Relaxed structures from a DFT study of HN(CH3)2 adsorbed on Co/Si-terminated CoSi2(110)

They can include metastable forms and reference structures, such as a clean host or a free molecule. Learned potentials proposed many of the starting structures, and made any amorphous part.

A slab (C2Co30H7NSi60), relaxed in rev-vdW-DF2 with the first 54 atoms held:
100
Lattice="11.3475 0 0 -3.7825 10.6985 0 0 0 25" pbc="T T F"
Co 0 0 6
Si 6.935 0.446 6
Si 9.456 1.337 6
Co 5.043 1.783 6
Si 0.63 2.229 6
Si 3.152 3.12 6
Co -1.261 3.566 6
Si 5.674 4.012 6
Si 8.195 4.904 6
Co 3.783 5.349 6
Si -0.63 5.795 6
Si 1.891 6.687 6
Co -2.522 7.132 6
Si 4.413 7.578 6
Si 6.935 8.47 6
Co 2.522 8.915 6
Si -1.891 9.361 6
Si 0.63 10.253 6
Si 1.261 0.446 7.891
Co 8.195 0.892 7.891
Si 3.783 1.337 7.891
Si 6.304 2.229 7.891
Co 1.891 2.675 7.891
Si 8.826 3.12 7.891
Si 0 4.012 7.891
Co 6.935 4.458 7.891
Si 2.522 4.904 7.891
Si 5.043 5.795 7.891
Co 0.63 6.241 7.891
Si 7.565 6.687 7.891
Si -1.261 7.578 7.891
Co 5.674 8.024 7.891
Si 1.261 8.47 7.891
Si 3.782 9.361 7.891
Co -0.63 9.807 7.891
Si 6.304 10.253 7.891
Co 0 0 9.783
Si 6.935 0.446 9.783
Si 9.456 1.337 9.783
Co 5.043 1.783 9.783
Si 0.63 2.229 9.783
Si 3.152 3.12 9.783
Co -1.261 3.566 9.783
Si 5.674 4.012 9.783
Si 8.195 4.904 9.783
Co 3.783 5.349 9.783
Si -0.63 5.795 9.783
Si 1.891 6.687 9.783
Co -2.522 7.132 9.783
Si 4.413 7.578 9.783
Si 6.935 8.47 9.783
Co 2.522 8.915 9.783
Si -1.891 9.361 9.783
Si 0.63 10.253 9.783
Co 8.175 0.898 11.63
Co 1.914 2.664 11.613
Co 0.628 6.239 11.63
Co -0.627 9.83 11.616
Si 1.252 0.448 11.7
Si 8.844 3.115 11.698
Si 0.007 3.996 11.693
Co 6.928 4.435 11.657
Si 2.527 4.902 11.688
Si 5.035 5.79 11.685
Si 7.575 6.672 11.684
Si -1.262 7.595 11.686
Co 5.676 8.026 11.683
Si 1.26 8.474 11.689
Si 3.764 9.366 11.692
Si 6.302 10.277 11.689
Si 3.834 1.354 11.773
Si 6.253 2.203 11.765
Si 6.99 0.441 13.543
Si 5.66 4.027 13.509
Si 8.231 4.908 13.525
Si -0.606 5.787 13.533
Si 1.867 6.685 13.542
Co -2.505 7.135 13.546
Si 4.335 7.559 13.494
Si 7.009 8.506 13.485
Co -0.002 0.033 13.562
Si 9.421 1.319 13.557
Si 0.7 2.264 13.568
Si 3.08 3.112 13.55
Co -1.244 3.544 13.565
Co 3.774 5.332 13.559
Co 2.494 8.938 13.566
Si -1.854 9.39 13.574
Si 0.553 10.203 13.55
Co 5.041 1.786 13.772
N 5.101 1.604 15.875
H 5.444 0.638 15.954
H 3.101 0.947 16.109
H 7.071 2.353 16.099
H 3.378 2.672 16.467
H 5.77 3.522 16.453
C 3.794 1.66 16.57
C 6.084 2.474 16.562
H 3.913 1.428 17.643
H 6.141 2.227 17.637

A slab (C2Co30H7NSi60), relaxed in rev-vdW-DF2 with the first 54 atoms held:
100
Lattice="11.3475 0 0 -3.7825 10.6985 0 0 0 25" pbc="T T F"
Co 0 0 6
Si 6.935 0.446 6
Si 9.456 1.337 6
Co 5.043 1.783 6
Si 0.63 2.229 6
Si 3.152 3.12 6
Co -1.261 3.566 6
Si 5.674 4.012 6
Si 8.195 4.904 6
Co 3.783 5.349 6
Si -0.63 5.795 6
Si 1.891 6.687 6
Co -2.522 7.132 6
Si 4.413 7.578 6
Si 6.935 8.47 6
Co 2.522 8.915 6
Si -1.891 9.361 6
Si 0.63 10.253 6
Si 1.261 0.446 7.891
Co 8.195 0.892 7.891
Si 3.783 1.337 7.891
Si 6.304 2.229 7.891
Co 1.891 2.675 7.891
Si 8.826 3.12 7.891
Si 0 4.012 7.891
Co 6.935 4.458 7.891
Si 2.522 4.904 7.891
Si 5.043 5.795 7.891
Co 0.63 6.241 7.891
Si 7.565 6.687 7.891
Si -1.261 7.578 7.891
Co 5.674 8.024 7.891
Si 1.261 8.47 7.891
Si 3.782 9.361 7.891
Co -0.63 9.807 7.891
Si 6.304 10.253 7.891
Co 0 0 9.783
Si 6.935 0.446 9.783
Si 9.456 1.337 9.783
Co 5.043 1.783 9.783
Si 0.63 2.229 9.783
Si 3.152 3.12 9.783
Co -1.261 3.566 9.783
Si 5.674 4.012 9.783
Si 8.195 4.904 9.783
Co 3.783 5.349 9.783
Si -0.63 5.795 9.783
Si 1.891 6.687 9.783
Co -2.522 7.132 9.783
Si 4.413 7.578 9.783
Si 6.935 8.47 9.783
Co 2.522 8.915 9.783
Si -1.891 9.361 9.783
Si 0.63 10.253 9.783
Co 8.173 0.904 11.612
Co 1.914 2.662 11.64
Co 6.931 4.433 11.612
Co 5.676 8.025 11.624
Si 1.241 0.445 11.699
Si 8.836 3.119 11.7
Si 0.003 3.989 11.688
Si 2.536 4.897 11.689
Si 5.045 5.792 11.686
Co 0.626 6.239 11.685
Si 7.565 6.669 11.686
Si -1.274 7.596 11.685
Si 1.266 8.478 11.684
Si 3.778 9.364 11.687
Co -0.623 9.832 11.653
Si 6.296 10.268 11.692
Si 3.838 1.362 11.769
Si 6.253 2.21 11.779
Si 0.646 2.239 13.546
Si 3.119 3.115 13.539
Si 5.751 4.061 13.544
Si -0.711 5.761 13.481
Si 1.973 6.711 13.493
Co 8.805 7.132 13.547
Si 4.438 7.586 13.544
Si 6.896 8.47 13.539
Si -1.923 9.358 13.529
Si 0.626 10.245 13.518
Co 11.327 0.015 13.564
Si 7.02 0.455 13.554
Si 9.384 1.304 13.576
Co 10.086 3.539 13.562
Si 8.148 4.875 13.579
Co 3.807 5.328 13.555
Co 2.526 8.94 13.553
Co 5.049 1.791 13.801
N 5.255 1.86 15.923
H 6.237 2.157 15.975
H 4.602 3.864 16.184
H 2.044 10.531 16.183
H 4.117 0.194 16.541
H 3.385 2.612 16.546
C 5.146 0.566 16.634
C 4.447 2.876 16.636
H 5.393 0.687 17.702
H 4.724 2.912 17.704

A slab (C2Co30H7NSi60), relaxed in rev-vdW-DF2 with the first 54 atoms held:
100
Lattice="11.3475 0 0 -3.7825 10.6985 0 0 0 25" pbc="T T F"
Co 0 0 6
Si 6.935 0.446 6
Si 9.456 1.337 6
Co 5.043 1.783 6
Si 0.63 2.229 6
Si 3.152 3.12 6
Co -1.261 3.566 6
Si 5.674 4.012 6
Si 8.195 4.904 6
Co 3.783 5.349 6
Si -0.63 5.795 6
Si 1.891 6.687 6
Co -2.522 7.132 6
Si 4.413 7.578 6
Si 6.935 8.47 6
Co 2.522 8.915 6
Si -1.891 9.361 6
Si 0.63 10.253 6
Si 1.261 0.446 7.891
Co 8.195 0.892 7.891
Si 3.783 1.337 7.891
Si 6.304 2.229 7.891
Co 1.891 2.675 7.891
Si 8.826 3.12 7.891
Si 0 4.012 7.891
Co 6.935 4.458 7.891
Si 2.522 4.904 7.891
Si 5.043 5.795 7.891
Co 0.63 6.241 7.891
Si 7.565 6.687 7.891
Si -1.261 7.578 7.891
Co 5.674 8.024 7.891
Si 1.261 8.47 7.891
Si 3.782 9.361 7.891
Co -0.63 9.807 7.891
Si 6.304 10.253 7.891
Co 0 0 9.783
Si 6.935 0.446 9.783
Si 9.456 1.337 9.783
Co 5.043 1.783 9.783
Si 0.63 2.229 9.783
Si 3.152 3.12 9.783
Co -1.261 3.566 9.783
Si 5.674 4.012 9.783
Si 8.195 4.904 9.783
Co 3.783 5.349 9.783
Si -0.63 5.795 9.783
Si 1.891 6.687 9.783
Co -2.522 7.132 9.783
Si 4.413 7.578 9.783
Si 6.935 8.47 9.783
Co 2.522 8.915 9.783
Si -1.891 9.361 9.783
Si 0.63 10.253 9.783
Co 1.87 2.686 11.615
Co 6.955 4.45 11.632
Co 0.625 6.219 11.616
Co -0.629 9.808 11.629
Si 1.256 0.447 11.688
Co 8.203 0.912 11.655
Si 3.777 1.352 11.693
Si 6.287 2.231 11.698
Si 2.529 4.903 11.699
Si 5.045 5.773 11.688
Si 7.583 6.682 11.691
Si -1.262 7.573 11.69
Co 5.672 8.022 11.682
Si 1.262 8.453 11.686
Si 3.771 9.376 11.685
Si 6.313 10.259 11.686
Si 8.876 3.144 11.764
Si -0.052 3.995 11.773
Si 6.904 0.44 13.527
Si 9.467 1.319 13.51
Si 0.703 2.238 13.549
Si 8.142 4.91 13.54
Si 4.339 7.545 13.484
Si 7.012 8.489 13.495
Co 2.504 8.913 13.547
Si -1.867 9.364 13.544
Si 0.603 10.257 13.534
Co 0.009 0.019 13.561
Co 5.029 1.8 13.564
Si 3.09 3.088 13.566
Si 5.7 4.027 13.553
Co 3.782 5.322 13.561
Si -0.555 5.844 13.551
Si 1.85 6.659 13.574
Co -2.497 7.11 13.566
Co -1.26 3.562 13.772
N 10.019 3.742 15.875
H -1.663 4.711 15.954
H 8.042 3.01 16.091
H 0.677 4.383 16.117
H 9.331 1.83 16.446
H 0.384 2.659 16.47
C 9.026 2.88 16.557
C -0.024 3.674 16.574
H 8.968 3.126 17.632
H -0.144 3.904 17.647

A slab (C2Co30H7NSi60), relaxed in rev-vdW-DF2 with the first 54 atoms held:
100
Lattice="11.3475 0 0 -3.7825 10.6985 0 0 0 25" pbc="T T F"
Co 0 0 6
Si 6.935 0.446 6
Si 9.456 1.337 6
Co 5.043 1.783 6
Si 0.63 2.229 6
Si 3.152 3.12 6
Co -1.261 3.566 6
Si 5.674 4.012 6
Si 8.195 4.904 6
Co 3.783 5.349 6
Si -0.63 5.795 6
Si 1.891 6.687 6
Co -2.522 7.132 6
Si 4.413 7.578 6
Si 6.935 8.47 6
Co 2.522 8.915 6
Si -1.891 9.361 6
Si 0.63 10.253 6
Si 1.261 0.446 7.891
Co 8.195 0.892 7.891
Si 3.783 1.337 7.891
Si 6.304 2.229 7.891
Co 1.891 2.675 7.891
Si 8.826 3.12 7.891
Si 0 4.012 7.891
Co 6.935 4.458 7.891
Si 2.522 4.904 7.891
Si 5.043 5.795 7.891
Co 0.63 6.241 7.891
Si 7.565 6.687 7.891
Si -1.261 7.578 7.891
Co 5.674 8.024 7.891
Si 1.261 8.47 7.891
Si 3.782 9.361 7.891
Co -0.63 9.807 7.891
Si 6.304 10.253 7.891
Co 0 0 9.783
Si 6.935 0.446 9.783
Si 9.456 1.337 9.783
Co 5.043 1.783 9.783
Si 0.63 2.229 9.783
Si 3.152 3.12 9.783
Co -1.261 3.566 9.783
Si 5.674 4.012 9.783
Si 8.195 4.904 9.783
Co 3.783 5.349 9.783
Si -0.63 5.795 9.783
Si 1.891 6.687 9.783
Co -2.522 7.132 9.783
Si 4.413 7.578 9.783
Si 6.935 8.47 9.783
Co 2.522 8.915 9.783
Si -1.891 9.361 9.783
Si 0.63 10.253 9.783
Co 8.173 0.885 11.605
Co 1.918 2.684 11.597
Co 0.629 6.225 11.618
Co -0.65 9.81 11.621
Si 1.275 0.473 11.67
Si 3.798 1.334 11.703
Si 6.29 2.21 11.704
Si 8.848 3.095 11.7
Si 0.015 3.989 11.691
Co 6.952 4.443 11.671
Si 2.53 4.907 11.69
Si 5.062 5.784 11.681
Si 7.577 6.673 11.691
Si -1.243 7.587 11.662
Si 1.239 8.466 11.691
Si 3.749 9.378 11.695
Si 6.292 10.29 11.697
Co 5.707 8.046 11.786
Si 4.217 7.532 13.388
Co -0.018 0.228 13.507
Si 5.643 3.987 13.511
Si 8.319 4.891 13.518
Co 3.771 5.333 13.546
Co -2.458 7.138 13.498
Si 6.965 0.441 13.569
Si 9.275 1.277 13.596
Co 5.051 1.745 13.573
Si 0.867 2.356 13.637
Si 3.152 3.089 13.568
Co -1.182 3.424 13.568
Si -0.599 5.722 13.553
Si 1.813 6.659 13.574
Si 7.09 8.609 13.582
Co 2.447 8.932 13.569
Si -1.9 9.451 13.598
Si 0.51 10.231 13.577
H 5.435 8.874 15.424
H 5.879 6.523 15.533
N 6.422 8.576 15.522
H 7.027 10.567 15.937
C 6.456 7.228 16.145
H 7.501 6.89 16.185
H -3.165 9.296 16.444
C 7.12 9.566 16.383
H 6.034 7.274 17.161
H 6.672 9.562 17.388
